Relaxed structures from a DFT study of Al(CH3)3F adsorbed on Rh(111)

They can include metastable forms and reference structures, such as a clean host or a free molecule. Learned potentials proposed many of the starting structures, and made any amorphous part.

A slab (AlC3FH9Rh64), relaxed in rev-vdW-DF2 with the first 32 atoms held:
78
Lattice="10.7803 0 0 -5.3901 9.336 0 0 0 25" pbc="T T F"
Rh 0 1.556 6
Rh 2.695 1.556 6
Rh 5.39 1.556 6
Rh 8.085 1.556 6
Rh -1.347 3.89 6
Rh 1.347 3.89 6
Rh 4.043 3.89 6
Rh 6.738 3.89 6
Rh -2.695 6.224 6
Rh 0 6.224 6
Rh 2.695 6.224 6
Rh 5.39 6.224 6
Rh -4.043 8.558 6
Rh -1.348 8.558 6
Rh 1.348 8.558 6
Rh 4.043 8.558 6
Rh 1.347 0.778 8.2
Rh 4.043 0.778 8.2
Rh 6.738 0.778 8.2
Rh 9.433 0.778 8.2
Rh 0 3.112 8.2
Rh 2.695 3.112 8.2
Rh 5.39 3.112 8.2
Rh 8.085 3.112 8.2
Rh -1.347 5.446 8.2
Rh 1.347 5.446 8.2
Rh 4.043 5.446 8.2
Rh 6.738 5.446 8.2
Rh -2.695 7.78 8.2
Rh 0 7.78 8.2
Rh 2.695 7.78 8.2
Rh 5.39 7.78 8.2
Rh 2.692 0.011 10.375
Rh 5.381 0.01 10.365
Rh 8.079 0.003 10.363
Rh 10.776 0.004 10.362
Rh 1.352 2.337 10.376
Rh 4.03 2.346 10.398
Rh 6.727 2.34 10.36
Rh 9.428 2.338 10.361
Rh 0.001 4.67 10.363
Rh 2.698 4.665 10.381
Rh 5.377 4.666 10.375
Rh 8.075 4.671 10.364
Rh -1.353 7.006 10.362
Rh 1.346 7.001 10.365
Rh 4.038 7.001 10.361
Rh 6.73 7.001 10.363
Rh -0.024 1.557 12.523
Rh 5.401 1.551 12.526
Rh 8.079 1.56 12.528
Rh -1.359 3.896 12.528
Rh 1.322 3.906 12.529
Rh 6.745 3.894 12.527
Rh -2.7 6.23 12.53
Rh -0.012 6.232 12.529
Rh 2.681 6.244 12.528
Rh 5.387 6.241 12.524
Rh -4.055 8.555 12.524
Rh -1.347 8.551 12.526
Rh 1.341 8.562 12.531
Rh 4.034 8.565 12.529
Rh 2.681 1.552 12.571
Rh 4.05 3.912 12.643
C 4.132 3.998 14.726
F 2.575 1.369 14.913
H 4.473 3.008 15.075
H 0.588 3.99 15.088
H 3.115 4.297 15.059
H 4.829 4.753 15.12
C 0.813 3.601 16.1
Al 2.462 2.555 16.154
H -0.051 2.978 16.387
H 0.841 4.465 16.784
H 4.498 1.642 17.439
C 3.583 2.192 17.707
H 3.884 3.121 18.215
H 3.04 1.583 18.447

A slab (AlC3FH9Rh64), relaxed in rev-vdW-DF2 with the first 32 atoms held:
78
Lattice="10.7803 0 0 -5.3901 9.336 0 0 0 25" pbc="T T F"
Rh 0 1.556 6
Rh 2.695 1.556 6
Rh 5.39 1.556 6
Rh 8.085 1.556 6
Rh -1.347 3.89 6
Rh 1.347 3.89 6
Rh 4.043 3.89 6
Rh 6.738 3.89 6
Rh -2.695 6.224 6
Rh 0 6.224 6
Rh 2.695 6.224 6
Rh 5.39 6.224 6
Rh -4.043 8.558 6
Rh -1.348 8.558 6
Rh 1.348 8.558 6
Rh 4.043 8.558 6
Rh 1.347 0.778 8.2
Rh 4.043 0.778 8.2
Rh 6.738 0.778 8.2
Rh 9.433 0.778 8.2
Rh 0 3.112 8.2
Rh 2.695 3.112 8.2
Rh 5.39 3.112 8.2
Rh 8.085 3.112 8.2
Rh -1.347 5.446 8.2
Rh 1.347 5.446 8.2
Rh 4.043 5.446 8.2
Rh 6.738 5.446 8.2
Rh -2.695 7.78 8.2
Rh 0 7.78 8.2
Rh 2.695 7.78 8.2
Rh 5.39 7.78 8.2
Rh 2.696 0.003 10.364
Rh 5.394 0.005 10.399
Rh 10.769 0.003 10.366
Rh 1.343 2.337 10.361
Rh 4.043 2.33 10.375
Rh 6.728 2.329 10.376
Rh 9.423 2.333 10.364
Rh -0.003 4.676 10.363
Rh 2.687 4.675 10.363
Rh 5.385 4.67 10.362
Rh 8.08 4.67 10.361
Rh -1.348 7.008 10.36
Rh 1.341 7.016 10.377
Rh 4.034 7.007 10.361
Rh 6.732 7.006 10.363
Rh 2.679 9.333 10.379
Rh -0.006 1.563 12.53
Rh 2.669 1.562 12.524
Rh 8.092 1.568 12.523
Rh -1.353 3.895 12.533
Rh 1.337 3.892 12.53
Rh 4.029 3.906 12.523
Rh 6.737 3.906 12.523
Rh -2.705 6.227 12.529
Rh -0.014 6.219 12.525
Rh 2.694 6.215 12.525
Rh 5.385 6.228 12.529
Rh -4.053 8.561 12.529
Rh -1.373 8.553 12.527
Rh 4.05 8.562 12.528
Rh 5.374 1.575 12.574
Rh 1.357 8.542 12.648
C 1.435 8.48 14.732
F 5.287 1.78 14.909
H 7.173 0.135 15.072
H 2.124 7.723 15.133
H 0.414 8.193 15.062
H -2.104 8.512 15.111
C -1.874 8.907 16.119
Al 5.174 0.603 16.16
H 2.658 0.207 16.4
H -1.855 8.051 16.812
H 7.217 1.524 17.425
C 6.306 0.973 17.703
H 6.614 0.046 18.21
H 5.767 1.582 18.447

A slab (AlC3FH9Rh64), relaxed in rev-vdW-DF2 with the first 32 atoms held:
78
Lattice="10.7803 0 0 -5.3901 9.336 0 0 0 25" pbc="T T F"
Rh 0 1.556 6
Rh 2.695 1.556 6
Rh 5.39 1.556 6
Rh 8.085 1.556 6
Rh -1.347 3.89 6
Rh 1.347 3.89 6
Rh 4.043 3.89 6
Rh 6.738 3.89 6
Rh -2.695 6.224 6
Rh 0 6.224 6
Rh 2.695 6.224 6
Rh 5.39 6.224 6
Rh -4.043 8.558 6
Rh -1.348 8.558 6
Rh 1.348 8.558 6
Rh 4.043 8.558 6
Rh 1.347 0.778 8.2
Rh 4.043 0.778 8.2
Rh 6.738 0.778 8.2
Rh 9.433 0.778 8.2
Rh 0 3.112 8.2
Rh 2.695 3.112 8.2
Rh 5.39 3.112 8.2
Rh 8.085 3.112 8.2
Rh -1.347 5.446 8.2
Rh 1.347 5.446 8.2
Rh 4.043 5.446 8.2
Rh 6.738 5.446 8.2
Rh -2.695 7.78 8.2
Rh 0 7.78 8.2
Rh 2.695 7.78 8.2
Rh 5.39 7.78 8.2
Rh 2.688 0.004 10.363
Rh 5.385 0.004 10.363
Rh 8.083 0.009 10.363
Rh 10.771 0.013 10.376
Rh -1.347 2.345 10.397
Rh 1.333 2.337 10.376
Rh 4.036 2.338 10.362
Rh 6.739 2.339 10.36
Rh -2.692 4.665 10.377
Rh -0.016 4.665 10.378
Rh 2.683 4.67 10.364
Rh 5.39 4.67 10.364
Rh -1.352 7.001 10.361
Rh 1.338 7.001 10.365
Rh 4.036 7.006 10.361
Rh 6.734 7.001 10.364
Rh 2.702 1.56 12.525
Rh 5.38 1.56 12.527
Rh 8.059 1.554 12.527
Rh 1.355 3.902 12.523
Rh 4.035 3.896 12.53
Rh 6.713 3.896 12.527
Rh -2.713 6.243 12.525
Rh -0.003 6.24 12.525
Rh 2.689 6.23 12.531
Rh 5.376 6.23 12.531
Rh -4.045 8.553 12.523
Rh -1.353 8.565 12.529
Rh 1.338 8.561 12.532
Rh 4.029 8.55 12.521
Rh 0.001 1.549 12.575
Rh -1.365 3.919 12.648
C -1.411 4.045 14.729
F 0.112 1.396 14.912
H 7.628 0.961 15.097
H 8.609 3.305 15.061
H -0.382 3.857 15.083
H -1.729 5.022 15.12
C 8.085 0.956 16.106
Al -0.975 1.88 16.157
H 2.819 9.23 16.379
H 7.352 1.395 16.801
H 0.831 3.192 17.438
C -0.103 2.678 17.707
H -0.758 3.408 18.208
H 0.148 1.908 18.453

A slab (AlC3FH9Rh64), relaxed in rev-vdW-DF2 with the first 32 atoms held:
78
Lattice="10.7803 0 0 -5.3901 9.336 0 0 0 25" pbc="T T F"
Rh 0 1.556 6
Rh 2.695 1.556 6
Rh 5.39 1.556 6
Rh 8.085 1.556 6
Rh -1.347 3.89 6
Rh 1.347 3.89 6
Rh 4.043 3.89 6
Rh 6.738 3.89 6
Rh -2.695 6.224 6
Rh 0 6.224 6
Rh 2.695 6.224 6
Rh 5.39 6.224 6
Rh -4.043 8.558 6
Rh -1.348 8.558 6
Rh 1.348 8.558 6
Rh 4.043 8.558 6
Rh 1.347 0.778 8.2
Rh 4.043 0.778 8.2
Rh 6.738 0.778 8.2
Rh 9.433 0.778 8.2
Rh 0 3.112 8.2
Rh 2.695 3.112 8.2
Rh 5.39 3.112 8.2
Rh 8.085 3.112 8.2
Rh -1.347 5.446 8.2
Rh 1.347 5.446 8.2
Rh 4.043 5.446 8.2
Rh 6.738 5.446 8.2
Rh -2.695 7.78 8.2
Rh 0 7.78 8.2
Rh 2.695 7.78 8.2
Rh 5.39 7.78 8.2
Rh 2.691 0.008 10.366
Rh 5.382 0.009 10.364
Rh 8.078 0.004 10.362
Rh 10.775 0.003 10.363
Rh 1.346 2.338 10.361
Rh 4.038 2.349 10.379
Rh 6.728 2.345 10.376
Rh 9.425 2.338 10.363
Rh -0.001 4.671 10.364
Rh 2.699 4.667 10.377
Rh 5.381 4.662 10.397
Rh 8.07 4.669 10.376
Rh -1.354 7.006 10.361
Rh 1.345 7.001 10.364
Rh 4.039 6.999 10.36
Rh 6.729 7 10.363
Rh 5.383 1.543 12.523
Rh 8.085 1.548 12.525
Rh -0.009 1.558 12.529
Rh 2.68 1.55 12.526
Rh -1.345 3.894 12.523
Rh 1.323 3.896 12.525
Rh -2.695 6.239 12.521
Rh -0.012 6.233 12.531
Rh 2.678 6.242 12.527
Rh 5.379 6.247 12.527
Rh -4.05 8.565 12.532
Rh -1.355 8.56 12.531
Rh 1.338 8.562 12.53
Rh 4.035 8.565 12.527
Rh 4.009 3.891 12.648
Rh 6.745 3.892 12.574
C 3.883 3.874 14.73
F 6.937 3.846 14.909
H 4.548 3.067 15.082
H 2.875 3.677 15.123
H 4.16 4.898 15.059
H 5.722 6.9 15.118
C 5.955 6.497 16.123
Al 5.984 4.545 16.161
H -3.835 6.903 16.392
H 5.221 6.922 16.826
H 5.725 2.316 17.421
C 5.717 3.38 17.7
H 4.761 3.589 18.205
H 6.513 3.529 18.447

A slab (AlC3FH9Rh64), relaxed in rev-vdW-DF2 with the first 32 atoms held:
78
Lattice="10.7803 0 0 -5.3901 9.336 0 0 0 25" pbc="T T F"
Rh 0 1.556 6
Rh 2.695 1.556 6
Rh 5.39 1.556 6
Rh 8.085 1.556 6
Rh -1.347 3.89 6
Rh 1.347 3.89 6
Rh 4.043 3.89 6
Rh 6.738 3.89 6
Rh -2.695 6.224 6
Rh 0 6.224 6
Rh 2.695 6.224 6
Rh 5.39 6.224 6
Rh -4.043 8.558 6
Rh -1.348 8.558 6
Rh 1.348 8.558 6
Rh 4.043 8.558 6
Rh 1.347 0.778 8.2
Rh 4.043 0.778 8.2
Rh 6.738 0.778 8.2
Rh 9.433 0.778 8.2
Rh 0 3.112 8.2
Rh 2.695 3.112 8.2
Rh 5.39 3.112 8.2
Rh 8.085 3.112 8.2
Rh -1.347 5.446 8.2
Rh 1.347 5.446 8.2
Rh 4.043 5.446 8.2
Rh 6.738 5.446 8.2
Rh -2.695 7.78 8.2
Rh 0 7.78 8.2
Rh 2.695 7.78 8.2
Rh 5.39 7.78 8.2
Rh 2.684 0.005 10.361
Rh 5.386 0.004 10.361
Rh 8.089 0.003 10.375
Rh 10.769 0.011 10.398
Rh -1.344 2.331 10.38
Rh 1.333 2.331 10.375
Rh 4.032 2.337 10.364
Rh 6.739 2.336 10.364
Rh -0.006 4.667 10.362
Rh 2.687 4.667 10.363
Rh 5.385 4.672 10.362
Rh 8.083 4.667 10.366
Rh -1.354 7.005 10.363
Rh 1.343 7.006 10.362
Rh 4.04 7.014 10.374
Rh 6.728 7.011 10.364
Rh 2.701 1.561 12.527
Rh 5.379 1.562 12.53
Rh 8.059 1.572 12.525
Rh -1.364 3.91 12.528
Rh 1.345 3.906 12.523
Rh 4.037 3.895 12.53
Rh 6.724 3.897 12.531
Rh -2.701 6.228 12.53
Rh -0.008 6.231 12.528
Rh 2.683 6.221 12.524
Rh 5.389 6.215 12.523
Rh -4.032 8.555 12.53
Rh -1.353 8.562 12.528
Rh 1.325 8.561 12.524
Rh 0.001 1.582 12.646
Rh 4.028 8.553 12.57
C -0.005 1.712 14.728
F 3.872 8.393 14.909
H 0.753 0.976 15.071
H 9.742 1.52 15.066
H 0.302 2.691 15.121
H -3.659 7.963 15.121
C -4.114 7.973 16.131
Al 4.941 8.89 16.162
H 6.548 6.916 16.423
H -3.382 8.427 16.818
H 8.505 0.869 17.41
C 9.438 0.359 17.696
H 10.083 1.094 18.202
H 3.786 8.929 18.444

A slab (AlC3FH9Rh64), relaxed in rev-vdW-DF2 with the first 32 atoms held:
78
Lattice="10.7803 0 0 -5.3901 9.336 0 0 0 25" pbc="T T F"
Rh 0 1.556 6
Rh 2.695 1.556 6
Rh 5.39 1.556 6
Rh 8.085 1.556 6
Rh -1.347 3.89 6
Rh 1.347 3.89 6
Rh 4.043 3.89 6
Rh 6.738 3.89 6
Rh -2.695 6.224 6
Rh 0 6.224 6
Rh 2.695 6.224 6
Rh 5.39 6.224 6
Rh -4.043 8.558 6
Rh -1.348 8.558 6
Rh 1.348 8.558 6
Rh 4.043 8.558 6
Rh 1.347 0.778 8.2
Rh 4.043 0.778 8.2
Rh 6.738 0.778 8.2
Rh 9.433 0.778 8.2
Rh 0 3.112 8.2
Rh 2.695 3.112 8.2
Rh 5.39 3.112 8.2
Rh 8.085 3.112 8.2
Rh -1.347 5.446 8.2
Rh 1.347 5.446 8.2
Rh 4.043 5.446 8.2
Rh 6.738 5.446 8.2
Rh -2.695 7.78 8.2
Rh 0 7.78 8.2
Rh 2.695 7.78 8.2
Rh 5.39 7.78 8.2
Rh 8.095 0 10.35
Rh 0.005 4.66 10.35
Rh 0.009 0.013 10.405
Rh 2.669 0.015 10.419
Rh 5.368 0.006 10.355
Rh -1.343 2.331 10.376
Rh 1.341 2.32 10.405
Rh 4.033 2.336 10.355
Rh 6.729 2.338 10.355
Rh 2.691 4.664 10.366
Rh 5.368 4.681 10.409
Rh 8.077 4.674 10.356
Rh -1.364 7.019 10.355
Rh 1.341 7.006 10.354
Rh 4.044 7.008 10.366
Rh 6.731 7.01 10.355
Rh 5.414 1.536 12.508
Rh 8.052 1.557 12.51
Rh -1.365 3.919 12.51
Rh 1.296 3.94 12.51
Rh 6.752 3.882 12.52
Rh -2.666 6.214 12.508
Rh -0.013 6.242 12.517
Rh 2.658 6.246 12.522
Rh -1.344 8.556 12.544
Rh 1.326 8.56 12.517
Rh 3.973 8.578 12.51
Rh 4.05 3.896 12.568
Rh 5.389 6.215 12.568
Rh -0.063 1.593 12.731
Rh 2.737 1.612 12.68
Rh -4.07 8.495 12.68
C 3.345 2.692 14.438
H 3.987 3.67 14.399
H 5.55 6.385 14.399
C 6.071 7.433 14.438
Al 1.427 0.735 14.514
H -1.357 2.374 14.753
C -0.43 1.803 14.91
H 4.004 2.036 15.029
H -3.815 7.195 15.036
H 2.513 3.043 15.074
H 5.344 7.978 15.067
H 10.049 0.921 15.507
H 0.205 2.461 15.534
F 1.894 0.463 16.094
